Relaxed structures from a DFT study of a C vacancy near the interface of SiO2 on the polar faces of 4H-SiC

They can include metastable forms and reference structures, such as a clean host or a free molecule. Learned potentials proposed many of the starting structures, and made any amorphous part.

A periodic cell (C90H8O63Si120, net moment 2 μB), relaxed in r2SCAN:
281
Lattice="11.0972 0 0 -0.4268 11.089 0 -0.8096 0.6209 25.9901" pbc="T T T"
C 4.073 4.627 0.427
C 4.922 1.656 0.637
C 0.962 5.291 0.635
C 3.182 7.654 0.564
C 7.947 1.055 0.731
C 1.877 2.385 0.748
C 6.155 6.876 0.679
C 8.278 9.035 0.694
C 2.318 10.563 0.739
C 10.846 0.119 0.754
C 9.998 3.061 0.77
C 7.016 3.912 0.782
C 9.19 6.075 0.806
C 0.191 8.293 0.786
C 5.301 9.834 0.77
Si 2.745 5.857 0.949
Si 3.609 2.923 1.215
Si 6.583 2.194 1.346
Si 5.709 5.153 1.28
Si 7.858 7.327 1.339
Si 4.879 8.1 1.312
Si 1.905 8.813 1.324
Si 7.032 10.333 1.261
Si 4.029 11.06 1.348
Si 1.457 0.661 1.368
Si 0.598 3.584 1.359
Si 8.727 4.33 1.382
Si -0.197 6.579 1.406
Si 9.989 9.501 1.365
Si 9.625 1.373 1.483
C 6.573 2.179 3.233
C 3.585 2.961 3.153
C 0.579 3.586 3.243
C 5.64 5.156 3.186
C 7.895 7.322 3.224
C 4.9 8.117 3.2
C 1.941 8.761 3.214
C 10.013 9.513 3.247
C 7.038 10.327 3.182
C 4.028 11.069 3.229
C 1.469 0.654 3.251
C 9.589 1.387 3.319
C 8.708 4.371 3.255
C -0.134 6.539 3.265
Si 3.169 1.207 3.849
Si 5.277 3.42 3.841
Si 7.403 5.615 3.848
Si 6.611 8.587 3.827
Si 6.168 0.448 3.853
Si 0.198 1.879 3.91
Si 8.286 2.641 3.883
Si 2.255 4.15 3.872
Si 10.436 4.841 3.879
Si 4.378 6.442 3.87
Si 1.654 6.966 3.88
Si 9.63 7.788 3.872
Si 3.617 9.332 3.852
Si 0.637 9.994 3.868
Si 8.73 10.749 3.888
C 6.172 0.423 5.748
C 5.304 3.39 5.744
C 7.436 5.599 5.739
C 6.596 8.57 5.729
C 3.184 1.178 5.754
C 0.198 1.893 5.787
C 8.294 2.633 5.765
C 2.333 4.113 5.775
C 10.443 4.846 5.762
C 4.46 6.356 5.765
C 1.51 7.063 5.77
C 9.598 7.799 5.757
C 3.615 9.31 5.752
C 0.632 10.021 5.765
C 8.729 10.752 5.771
Si 1.483 0.666 6.397
Si 9.577 1.394 6.382
Si 6.582 2.144 6.375
Si 3.611 2.889 6.399
Si 0.629 3.621 6.394
Si 8.726 4.363 6.368
Si 5.731 5.116 6.37
Si 2.767 5.838 6.415
Si -0.207 6.571 6.37
Si 7.871 7.329 6.355
Si 4.892 8.08 6.382
Si 1.919 8.795 6.389
Si 10.018 9.527 6.39
Si 7.019 10.282 6.391
Si 4.039 11.031 6.386
C 8.731 4.36 8.248
C -0.209 6.58 8.249
C 7.867 7.334 8.235
C 1.481 0.67 8.29
C 9.578 1.392 8.257
C 6.582 2.13 8.261
C 3.617 2.885 8.297
C 0.64 3.627 8.27
C 5.729 5.113 8.254
C 2.764 5.839 8.304
C 4.891 8.071 8.275
C 1.913 8.798 8.282
C 10.016 9.535 8.278
C 7.017 10.283 8.285
C 4.037 11.025 8.286
Si 6.995 3.86 8.845
Si 9.165 6.115 8.831
Si 7.875 0.92 8.918
Si 4.886 1.653 8.946
Si 1.91 2.401 8.93
Si 10.036 3.107 8.858
Si 4.038 4.607 8.933
Si 1.053 5.346 8.923
Si 6.168 6.835 8.894
Si 3.193 7.569 8.927
Si 0.202 8.301 8.903
Si 8.3 9.048 8.903
Si 5.312 9.79 8.928
Si 2.334 10.525 8.919
Si -0.662 11.267 8.909
C 10.05 3.096 10.72
C 6.987 3.849 10.697
C 9.163 6.12 10.682
C 7.879 0.924 10.831
C 1.908 2.41 10.838
C 4.041 4.61 10.838
C 1.052 5.343 10.831
C 6.168 6.832 10.793
C 3.195 7.57 10.832
C 0.195 8.296 10.796
C 8.298 9.047 10.801
C 5.312 9.787 10.833
C 2.329 10.526 10.809
C -0.667 11.275 10.803
C 4.883 1.651 10.876
Si 8.733 4.356 11.116
Si 1.473 0.676 11.418
Si 5.774 5.094 11.403
Si -0.257 6.563 11.408
Si 7.884 7.301 11.399
Si 1.898 8.801 11.429
Si 10.015 9.544 11.405
Si 7.022 10.281 11.449
Si 9.588 1.426 11.461
Si 6.608 2.165 11.461
Si 3.602 2.901 11.51
Si 0.603 3.622 11.467
Si 2.766 5.845 11.467
Si 4.904 8.062 11.474
Si 4.023 10.999 11.488
C 8.739 4.341 12.84
C 1.477 0.678 13.277
C 5.817 5.082 13.285
C -0.285 6.536 13.311
C 7.902 7.273 13.297
C 1.878 8.798 13.304
C 10.017 9.56 13.276
C 7.022 10.28 13.339
C 9.585 1.453 13.442
C 6.621 2.177 13.396
C 0.565 3.626 13.421
C 2.784 5.86 13.373
C 4.92 8.056 13.418
C 4.019 10.98 13.409
C 3.584 2.92 13.473
Si 7.637 5.44 13.816
Si 8.357 2.88 13.897
Si 10.196 4.794 13.867
Si 4.554 6.299 13.938
Si 1.421 7.074 13.91
Si 9.597 7.817 13.863
Si 0.618 10.046 13.899
Si 8.73 10.779 13.943
Si 6.168 0.427 13.974
Si 3.164 1.147 13.974
Si 0.226 1.874 14.005
Si 5.348 3.413 13.976
Si 6.663 8.528 13.977
Si 3.556 9.217 14.043
Si 2.248 4.195 14.052
C 8.721 4.409 15.166
H 1.259 7.15 15.357
O 9.539 7.951 15.495
O 0.671 10.213 15.547
O 6.049 0.427 15.59
O 2.96 1.027 15.606
O 5.507 3.622 15.61
O 4.788 6.162 15.569
O 6.988 8.566 15.612
O 8.734 10.523 15.578
O 0.431 1.661 15.668
O 1.993 4.477 15.669
O 3.324 8.941 15.661
Si 8.486 9.012 16.146
Si 1.534 0.546 16.234
H 8.701 4.45 16.252
Si 5.181 4.912 16.536
H 10.395 1.742 17.1
Si 2.393 5.128 17.107
O 2.436 6.745 17.108
Si 3.077 8.24 17.12
Si 6.218 0.739 17.151
O 7.442 1.781 17.311
O 3.875 4.567 17.425
O 6.272 5.278 17.666
O 8.753 8.96 17.715
O 4.882 1.44 17.758
O 4.544 8.166 17.785
O 1.227 11.504 17.835
O 6.085 10.396 17.867
O 10.006 1.518 17.958
O 2.093 9.102 18.075
O 1.486 4.568 18.324
Si 8.597 2.147 18.382
O 8.718 3.769 18.513
Si 5.577 9.057 18.635
O 8.946 6.476 18.696
Si 8.389 7.981 18.944
Si 1.475 10.322 18.946
O 6.776 8.058 19.052
Si 4.552 2.206 19.153
O 2.988 2.592 19.276
Si 5.88 5.031 19.262
O 5.487 3.474 19.418
Si 8.7 5.07 19.48
Si 1.873 3.69 19.646
O 0.054 10.015 19.64
H 4.83 5.924 19.74
O 8.141 1.448 19.772
O 4.84 9.548 19.971
O 7.228 5.222 20.14
O 0.521 2.979 20.19
O 2.495 10.661 20.181
O 4.957 1.157 20.306
O 9.048 8.576 20.281
O 9.803 4.861 20.636
Si 4.051 10.753 20.674
Si 10.085 9.692 20.811
O 2.423 4.647 20.862
Si 8.655 1.162 21.271
Si -0.522 3.591 21.286
O 9.239 10.982 21.301
O 9.512 2.469 21.72
O 1.035 6.692 21.743
O -0.225 9.036 22.068
O 7.339 0.928 22.207
Si 1.642 5.243 22.159
O 4.525 10.64 22.22
O 0.404 4.21 22.487
Si 0.183 7.639 22.744
Si 5.617 11.507 23.064
O 9.937 6.816 23.176
O 2.545 5.5 23.477
O 5.198 1.533 23.834
O 1.149 7.916 24.025
O 8.762 4.469 24.073
O 4.168 3.698 24.17
O 3.949 8.212 24.229
O 9.734 2.048 24.312
O 5.096 6.014 24.267
O 6.692 8.253 24.265
O 2.372 10.15 24.273
O 8.716 10.384 24.326
O 6.168 10.653 24.306
O -0.007 11.275 24.317
O 2.608 1.621 24.366
Si 9.544 5.877 24.429
Si 3.715 5.168 24.549
Si 4.076 2.217 24.74
Si 2.451 8.599 24.712
Si 5.325 7.532 24.795
Si 7.327 9.675 24.831
Si 1.494 11.344 24.885
Si 9.624 11.646 24.88
Si 8.762 3.139 25.033
O -0.143 5.591 25.213
O 7.409 2.164 25.32
O 8.553 6.782 25.346
H 0.984 3.012 25.643
H 6.233 4.524 25.676
H -0.638 8.873 25.681
H 4.462 10.473 25.667

A periodic cell (C90H8O63Si120), relaxed in r2SCAN:
281
Lattice="11.0972 0 0 -0.4268 11.089 0 -0.8096 0.6209 25.9901" pbc="T T T"
C 4.102 4.656 0.402
Si 0.609 3.749 0.522
C 4.933 1.673 0.639
C 1.903 2.404 0.602
C 3.204 7.692 0.572
C 10.846 0.155 0.75
C 9.947 3.074 0.684
Si 2.75 5.898 0.728
C 6.176 6.892 0.685
C 8.288 9.056 0.708
C 2.315 10.599 0.733
C 7.933 1.054 0.772
C 7.028 3.93 0.806
C 9.262 6.065 0.804
C 0.194 8.319 0.816
C 5.306 9.848 0.786
C 1.146 5.414 1.033
Si 3.598 2.95 1.181
Si 1.448 0.729 1.346
Si 5.73 5.171 1.28
Si 7.901 7.33 1.324
Si 4.893 8.113 1.317
Si 1.902 8.849 1.319
Si 7.034 10.345 1.287
Si 4.029 11.081 1.348
Si 6.587 2.211 1.372
Si 8.757 4.341 1.39
Si 9.996 9.537 1.375
Si 9.64 1.426 1.472
Si -0.141 6.597 1.469
C 3.596 2.977 3.133
C 1.466 0.708 3.237
C 5.657 5.16 3.191
C 7.888 7.34 3.222
C 4.856 8.095 3.212
C 1.928 8.813 3.222
C 7.026 10.336 3.202
C 4.028 11.083 3.234
C 9.595 1.432 3.315
C 6.575 2.195 3.254
C 0.604 3.656 3.334
C 8.723 4.392 3.267
C -0.194 6.605 3.334
C 10.002 9.556 3.26
Si 3.165 1.22 3.847
Si 5.287 3.428 3.847
Si 6.596 8.591 3.837
Si 6.166 0.466 3.865
Si 0.209 1.967 3.898
Si 8.295 2.671 3.892
Si 2.249 4.052 3.891
Si 10.458 4.857 3.903
Si 7.424 5.629 3.854
Si 4.407 6.396 3.898
Si 1.505 7.115 3.936
Si 9.595 7.838 3.905
Si 3.608 9.354 3.866
Si 0.617 10.062 3.872
Si 8.728 10.794 3.893
C 5.302 3.415 5.75
C 7.428 5.627 5.75
C 6.583 8.592 5.738
C 6.164 0.449 5.759
C 3.177 1.212 5.756
C 0.189 1.914 5.798
C 8.292 2.663 5.777
C 2.346 4.161 5.774
C 10.422 4.892 5.798
C 4.447 6.382 5.772
C 1.488 7.112 5.801
C 9.575 7.844 5.786
C 3.604 9.339 5.764
C 0.622 10.06 5.772
C 8.719 10.787 5.779
Si 1.469 0.704 6.407
Si 9.576 1.425 6.393
Si 6.584 2.169 6.383
Si 3.614 2.922 6.409
Si 0.614 3.654 6.382
Si 8.719 4.393 6.386
Si 5.727 5.137 6.381
Si 2.756 5.875 6.427
Si -0.238 6.606 6.399
Si 7.857 7.357 6.374
Si 4.882 8.111 6.392
Si 1.907 8.843 6.412
Si 10.006 9.567 6.405
Si 7.013 10.309 6.397
Si 4.032 11.064 6.396
C 1.477 0.699 8.301
C 9.571 1.42 8.269
C 6.576 2.156 8.269
C 3.61 2.913 8.303
C 0.637 3.656 8.27
C 8.72 4.385 8.265
C 5.721 5.138 8.261
C 2.754 5.871 8.311
C -0.219 6.613 8.272
C 7.856 7.36 8.25
C 4.882 8.096 8.282
C 1.905 8.831 8.298
C 10.009 9.567 8.291
C 7.011 10.308 8.293
C 4.03 11.052 8.295
Si 9.155 6.14 8.846
Si 7.871 0.946 8.927
Si 1.902 2.429 8.938
Si 10.032 3.134 8.865
Si 6.988 3.884 8.857
Si 4.03 4.634 8.941
Si 1.043 5.371 8.931
Si 6.16 6.86 8.906
Si 3.184 7.598 8.938
Si 0.193 8.332 8.919
Si 8.294 9.074 8.914
Si 5.306 9.816 8.935
Si 2.327 10.556 8.932
Si -0.668 11.297 8.921
Si 4.88 1.679 8.954
C 10.046 3.118 10.728
C 6.98 3.871 10.708
C 9.156 6.142 10.695
C 7.875 0.946 10.84
C 1.904 2.433 10.846
C 4.035 4.632 10.845
C 1.047 5.366 10.84
C 6.162 6.853 10.802
C 3.19 7.594 10.841
C 0.19 8.321 10.809
C 8.293 9.068 10.81
C 5.307 9.809 10.84
C 2.324 10.55 10.819
C -0.671 11.299 10.815
C 4.878 1.673 10.882
Si 8.728 4.377 11.125
Si 1.469 0.699 11.43
Si 5.768 5.115 11.411
Si -0.262 6.584 11.417
Si 7.878 7.322 11.408
Si 1.893 8.824 11.439
Si 10.01 9.567 11.416
Si 9.584 1.448 11.473
Si 6.603 2.185 11.471
Si 3.598 2.921 11.517
Si 0.599 3.643 11.476
Si 2.761 5.868 11.474
Si 4.899 8.084 11.482
Si 7.019 10.301 11.456
Si 4.018 11.021 11.495
C 8.736 4.356 12.849
C 1.474 0.696 13.287
C 5.813 5.098 13.291
C -0.288 6.552 13.318
C 7.898 7.29 13.303
C 1.875 8.815 13.312
C 10.013 9.578 13.286
C 7.021 10.295 13.344
C 6.618 2.192 13.405
C 0.562 3.643 13.429
C 2.782 5.879 13.379
C 4.918 8.073 13.425
C 4.015 10.998 13.414
C 9.582 1.47 13.457
C 3.582 2.936 13.478
Si 7.634 5.457 13.823
Si 8.353 2.897 13.909
Si 10.193 4.811 13.876
Si 4.553 6.316 13.945
Si 1.417 7.091 13.917
Si 9.594 7.833 13.868
Si 0.615 10.062 13.906
Si 6.166 0.439 13.974
Si 3.161 1.163 13.985
Si 0.225 1.891 14.019
Si 5.345 3.428 13.983
Si 6.661 8.543 13.985
Si 3.555 9.234 14.049
Si 8.726 10.794 13.957
Si 2.248 4.21 14.052
C 8.716 4.427 15.175
H 1.253 7.166 15.363
O 9.54 7.96 15.499
O 6.049 0.409 15.587
O 2.958 1.036 15.619
O 5.507 3.634 15.616
O 4.796 6.178 15.575
O 6.989 8.572 15.618
O 0.668 10.223 15.554
O 8.73 10.53 15.59
O 0.435 1.672 15.681
O 2.006 4.484 15.667
O 3.328 8.955 15.667
Si 1.532 0.551 16.249
Si 8.487 9.016 16.157
H 8.696 4.468 16.261
Si 5.191 4.927 16.542
Si 6.242 0.704 17.147
H 10.415 1.732 17.101
Si 2.404 5.137 17.101
O 2.435 6.752 17.101
Si 3.089 8.241 17.119
O 7.459 1.751 17.297
O 3.886 4.588 17.431
O 6.288 5.282 17.669
O 8.763 8.94 17.723
O 4.907 1.39 17.766
O 4.559 8.147 17.773
O 10.019 1.477 17.948
O 6.125 10.36 17.85
O 1.216 11.487 17.85
O 2.113 9.099 18.084
O 1.494 4.561 18.304
Si 8.611 2.103 18.375
O 8.725 3.724 18.506
Si 5.599 9.031 18.623
O 8.958 6.434 18.674
Si 8.403 7.939 18.938
Si 1.481 10.306 18.959
Si 4.58 2.179 19.146
O 6.79 8.026 19.053
O 3.016 2.567 19.224
Si 5.905 5.01 19.264
O 5.515 3.449 19.394
Si 8.722 5.03 19.467
Si 1.902 3.659 19.602
O 0.079 9.963 19.676
O 8.157 1.382 19.756
H 4.856 5.895 19.761
O 4.851 9.54 19.945
O 0.552 2.924 20.114
O 7.256 5.191 20.14
O 2.507 10.654 20.186
O 4.967 1.148 20.322
O 9.072 8.505 20.281
O 9.836 4.807 20.609
Si 4.065 10.736 20.668
O 2.467 4.608 20.818
Si -0.995 9.617 20.835
Si -0.479 3.522 21.224
Si 8.679 1.101 21.256
O 9.245 10.906 21.309
O 9.562 2.4 21.671
O 1.065 6.629 21.745
Si 1.68 5.173 22.125
O -0.236 8.942 22.102
O 7.361 0.886 22.194
O 4.548 10.591 22.208
O 0.469 4.112 22.408
Si 0.195 7.54 22.764
Si 5.636 11.469 23.046
O 9.977 6.674 23.186
O 2.584 5.42 23.45
O 5.204 1.499 23.791
O 8.39 4.428 23.993
O 1.186 7.834 24.037
O 4.273 3.695 24.194
O 5.115 6.045 24.243
O 3.974 8.254 24.245
O 2.298 10.14 24.244
O 2.664 1.615 24.343
O 9.562 2.031 24.278
Si 9.472 5.65 24.335
O 6.752 8.226 24.308
O 8.745 10.372 24.341
O 6.18 10.619 24.296
O -0.017 11.4 24.303
Si 3.768 5.158 24.524
Si 4.13 2.206 24.735
Si 2.456 8.606 24.7
Si 5.347 7.549 24.803
Si 7.354 9.675 24.847
Si 10.024 0.596 24.874
O -0.351 4.814 24.885
Si 1.486 11.374 24.872
Si 8.566 3.121 24.977
O 7.26 2.134 25.344
O 8.727 6.694 25.359
H 1.235 2.819 25.521
H 6.245 4.536 25.701
H -0.654 8.858 25.713
H 4.478 10.475 25.682

A periodic cell (C90H8O63Si120, charge -1, net moment 1 μB), relaxed in r2SCAN:
281
Lattice="11.0972 0 0 -0.4268 11.089 0 -0.8096 0.6209 25.9901" pbc="T T T"
C 4.115 4.662 0.409
C 4.93 1.682 0.646
C 1.907 2.407 0.62
Si 0.619 3.76 0.596
C 3.222 7.707 0.572
C 9.953 3.075 0.695
C 6.184 6.897 0.685
C 8.293 9.059 0.71
C 2.317 10.596 0.74
C 10.848 0.155 0.755
C 7.938 1.059 0.771
C 7.036 3.93 0.796
Si 2.794 5.916 0.807
C 9.27 6.064 0.808
C 0.199 8.317 0.821
C 5.314 9.864 0.782
C 1.177 5.434 1.074
Si 3.597 2.966 1.203
Si 5.745 5.172 1.287
Si 7.907 7.332 1.333
Si 4.908 8.132 1.322
Si 1.909 8.839 1.335
Si 7.04 10.353 1.291
Si 1.452 0.729 1.358
Si 6.587 2.216 1.373
Si 8.758 4.34 1.395
Si 10.002 9.535 1.382
Si 4.029 11.088 1.355
Si 9.64 1.426 1.481
Si -0.14 6.6 1.49
C 3.562 3.033 3.14
C 1.462 0.691 3.244
C 5.697 5.165 3.188
C 7.886 7.346 3.227
C 4.899 8.138 3.208
C 1.934 8.747 3.227
C 7.034 10.347 3.203
C 4.013 11.094 3.237
C 9.583 1.422 3.321
C 6.56 2.198 3.253
C 0.559 3.621 3.31
C 8.71 4.383 3.267
C -0.234 6.596 3.342
C 10.004 9.549 3.264
Si 3.151 1.255 3.842
Si 5.268 3.448 3.838
Si 7.426 5.628 3.85
Si 4.426 6.422 3.836
Si 6.605 8.605 3.832
Si 6.157 0.468 3.86
Si 0.197 1.954 3.9
Si 8.283 2.667 3.889
Si 2.173 4.213 3.861
Si 10.439 4.839 3.887
Si 1.532 6.943 3.913
Si 9.591 7.829 3.904
Si 3.603 9.342 3.857
Si 0.632 10.024 3.868
Si 8.73 10.791 3.892
C 5.294 3.417 5.746
C 7.428 5.625 5.749
C 6.585 8.593 5.738
C 6.159 0.447 5.757
C 3.171 1.211 5.755
C 0.184 1.905 5.803
C 8.286 2.659 5.777
C 2.33 4.154 5.779
C 10.417 4.882 5.793
C 4.447 6.38 5.751
C 1.486 7.093 5.798
C 9.573 7.839 5.789
C 3.602 9.334 5.759
C 0.622 10.048 5.771
C 8.717 10.783 5.78
Si 1.467 0.695 6.397
Si 9.573 1.421 6.388
Si 6.573 2.171 6.374
Si 3.597 2.927 6.393
Si 0.616 3.648 6.375
Si 8.717 4.39 6.378
Si 5.72 5.143 6.365
Si 2.756 5.865 6.412
Si -0.234 6.598 6.385
Si 7.856 7.354 6.368
Si 4.88 8.1 6.375
Si 1.903 8.821 6.393
Si 10.005 9.56 6.398
Si 7.009 10.307 6.391
Si 4.024 11.059 6.383
C 1.473 0.693 8.299
C 9.566 1.416 8.269
C 6.57 2.153 8.266
C 3.606 2.909 8.3
C 0.63 3.65 8.272
C 8.716 4.381 8.265
C 5.717 5.136 8.257
C 2.755 5.866 8.311
C -0.223 6.606 8.268
C 7.853 7.356 8.25
C 4.879 8.092 8.277
C 1.902 8.824 8.292
C 10.006 9.562 8.291
C 7.007 10.305 8.292
C 4.025 11.047 8.29
Si 6.983 3.882 8.848
Si 9.153 6.136 8.839
Si 7.865 0.943 8.919
Si 4.874 1.676 8.944
Si 1.899 2.425 8.928
Si 10.028 3.13 8.86
Si 4.026 4.63 8.931
Si 1.042 5.367 8.921
Si 6.155 6.855 8.896
Si 3.181 7.592 8.928
Si 0.192 8.325 8.909
Si 8.291 9.07 8.907
Si 5.301 9.811 8.925
Si 2.324 10.548 8.922
Si -0.671 11.292 8.913
C 10.042 3.114 10.727
C 6.976 3.867 10.704
C 9.153 6.138 10.692
C 7.87 0.942 10.838
C 1.9 2.428 10.844
C 4.032 4.628 10.843
C 1.044 5.362 10.837
C 6.158 6.849 10.8
C 3.187 7.59 10.838
C 0.187 8.317 10.806
C 8.29 9.065 10.808
C 5.303 9.805 10.836
C 2.32 10.545 10.816
C -0.674 11.295 10.813
C 4.874 1.669 10.88
Si 8.723 4.373 11.118
Si 1.465 0.695 11.422
Si 5.764 5.111 11.405
Si -0.265 6.58 11.409
Si 7.874 7.319 11.4
Si 1.89 8.82 11.431
Si 10.007 9.563 11.408
Si 7.015 10.298 11.449
Si 9.58 1.445 11.464
Si 6.598 2.182 11.462
Si 3.594 2.917 11.509
Si 0.596 3.639 11.468
Si 2.757 5.863 11.466
Si 4.895 8.081 11.474
Si 4.014 11.017 11.487
C 8.732 4.353 12.845
C 1.47 0.691 13.285
C 5.81 5.095 13.289
C -0.291 6.549 13.315
C 7.895 7.286 13.301
C 1.872 8.812 13.31
C 10.009 9.574 13.283
C 7.017 10.292 13.341
C 6.613 2.189 13.402
C 0.558 3.639 13.428
C 2.778 5.875 13.377
C 4.914 8.07 13.423
C 4.012 10.995 13.412
C 9.578 1.467 13.454
C 3.577 2.932 13.477
Si 7.63 5.454 13.818
Si 8.349 2.894 13.902
Si 10.189 4.808 13.87
Si 4.549 6.313 13.939
Si 1.414 7.088 13.912
Si 9.591 7.829 13.862
Si 0.611 10.058 13.902
Si 6.163 0.436 13.969
Si 3.157 1.159 13.981
Si 0.221 1.887 14.013
Si 5.341 3.425 13.977
Si 2.245 4.207 14.048
Si 6.657 8.54 13.979
Si 3.551 9.231 14.044
Si 8.723 10.791 13.95
C 8.713 4.424 15.17
H 1.251 7.162 15.358
O 9.536 7.956 15.496
O 6.052 0.409 15.586
O 2.954 1.032 15.617
O 5.503 3.631 15.614
O 4.79 6.176 15.572
O 6.984 8.571 15.616
O 0.664 10.218 15.552
O 8.727 10.527 15.587
O 0.429 1.668 15.679
O 2.004 4.481 15.667
O 3.324 8.955 15.666
Si 8.483 9.013 16.15
Si 1.528 0.546 16.244
H 8.693 4.464 16.256
Si 5.188 4.925 16.536
Si 6.234 0.71 17.144
H 10.405 1.728 17.093
Si 2.402 5.136 17.099
O 2.433 6.751 17.101
Si 3.085 8.241 17.116
O 7.454 1.753 17.304
O 3.885 4.587 17.431
O 6.284 5.28 17.665
O 8.757 8.941 17.718
O 4.898 1.405 17.753
O 4.554 8.149 17.774
O 1.212 11.484 17.847
O 10.016 1.483 17.945
O 6.108 10.368 17.858
O 2.109 9.097 18.084
O 1.494 4.565 18.307
Si 8.608 2.106 18.379
O 8.722 3.728 18.509
Si 5.59 9.035 18.626
O 8.953 6.439 18.677
Si 8.398 7.946 18.937
Si 1.478 10.306 18.96
Si 4.573 2.183 19.14
O 6.785 8.032 19.051
O 3.01 2.571 19.228
Si 5.899 5.012 19.26
O 5.509 3.453 19.394
Si 8.717 5.034 19.471
Si 1.898 3.667 19.61
O 0.077 9.965 19.679
O 8.159 1.386 19.76
H 4.851 5.899 19.753
O 4.842 9.534 19.952
O 0.547 2.936 20.12
O 7.249 5.195 20.137
O 2.506 10.658 20.184
O 4.97 1.144 20.304
O 9.066 8.515 20.278
O 9.831 4.814 20.612
Si 4.064 10.739 20.671
O 2.464 4.614 20.824
Si -0.998 9.62 20.842
Si -0.482 3.533 21.235
Si 8.677 1.107 21.265
O 9.243 10.912 21.309
O 9.56 2.408 21.672
O 1.067 6.636 21.745
Si 1.683 5.184 22.137
O -0.241 8.94 22.103
O 7.355 0.899 22.193
O 4.548 10.608 22.208
O 0.467 4.123 22.415
Si 0.202 7.543 22.778
Si 5.634 11.481 23.06
O 9.993 6.67 23.2
O 2.588 5.432 23.454
O 5.199 1.508 23.801
O 8.426 4.421 23.99
O 1.197 7.844 24.037
O 4.257 3.699 24.189
O 5.115 6.048 24.242
O 3.982 8.259 24.24
O 2.306 10.144 24.244
O 2.66 1.615 24.348
O 9.581 2.03 24.28
O 6.752 8.233 24.302
O 8.744 10.378 24.339
O 6.184 10.622 24.294
O -0.013 11.388 24.307
Si 9.493 5.65 24.362
Si 3.767 5.165 24.541
Si 4.12 2.215 24.749
Si 2.467 8.612 24.713
Si 5.352 7.551 24.808
Si 10.031 0.594 24.885
O -0.333 4.838 24.94
Si 7.357 9.677 24.853
Si 1.489 11.371 24.885
Si 8.588 3.121 24.988
O 7.278 2.134 25.34
O 8.713 6.691 25.359
H 1.222 2.837 25.535
H 6.255 4.533 25.692
H -0.652 8.851 25.718
H 4.483 10.499 25.679
